Relaxed surfaces of RhSb2 (P21/c)

Miller indices refer to the conventional cell with roughly a = 6.7 Å, b = 6.6 Å, c = 6.7 Å, beta = 116.8°. A slab's termination, or an adsorbate's site, needn't be the most stable one. Unless it was free, the lattice is the bulk crystal's, which may come from another functional.

A (100) slab with OH added as an adsorbate (HORh8Sb16), relaxed in RPBE with the first 16 atoms held:
26
Lattice="6.6914 0 0 0 6.8285 0 0 0 24.6223" pbc="T T F"
Sb 4.303 1.671 6.046
Sb 5.734 5.085 6.046
Rh 6.634 2.714 6.765
Rh 3.403 6.128 6.765
Sb 0.939 0.277 6.998
Sb 2.406 3.691 6.998
Sb 4.285 0.198 9.004
Sb 5.752 3.612 9.004
Rh 0.02 1.16 9.41
Rh 3.326 4.574 9.41
Sb 2.428 2.127 10.161
Sb 0.918 5.541 10.161
Sb 5.773 1.288 11.961
Sb 4.264 4.702 11.961
Rh 3.366 2.255 12.712
Rh 6.671 5.669 12.712
Sb 0.933 3.217 13.103
Sb 2.402 6.664 13.078
Sb 4.334 3.025 15.12
Sb 5.761 6.457 15.193
Rh 3.298 0.606 15.359
Rh 0.068 4.005 15.389
Sb 1 1.645 16.085
Sb 2.394 5.049 16.08
O 2.61 4.909 18.086
H 3.217 5.604 18.397

A (100) slab with OH added as an adsorbate (HORh8Sb16), relaxed in RPBE with the first 16 atoms held:
26
Lattice="6.6914 0 0 0 6.8285 0 0 0 24.6223" pbc="T T F"
Sb 4.303 1.671 6.046
Sb 5.734 5.085 6.046
Rh 6.634 2.714 6.765
Rh 3.403 6.128 6.765
Sb 0.939 0.277 6.998
Sb 2.406 3.691 6.998
Sb 4.285 0.198 9.004
Sb 5.752 3.612 9.004
Rh 0.02 1.16 9.41
Rh 3.326 4.574 9.41
Sb 2.428 2.127 10.161
Sb 0.918 5.541 10.161
Sb 5.773 1.288 11.961
Sb 4.264 4.702 11.961
Rh 3.366 2.255 12.712
Rh 6.671 5.669 12.712
Sb 0.951 3.212 13.122
Sb 2.415 6.648 13.148
Sb 5.688 6.506 15.077
Sb 4.254 3.192 15.189
Rh 0.034 4.097 15.349
Rh 3.23 0.651 15.454
Sb 0.838 1.687 16.091
Sb 2.28 5.142 16.134
O 3.976 2.105 17.087
H 4.863 1.816 17.374
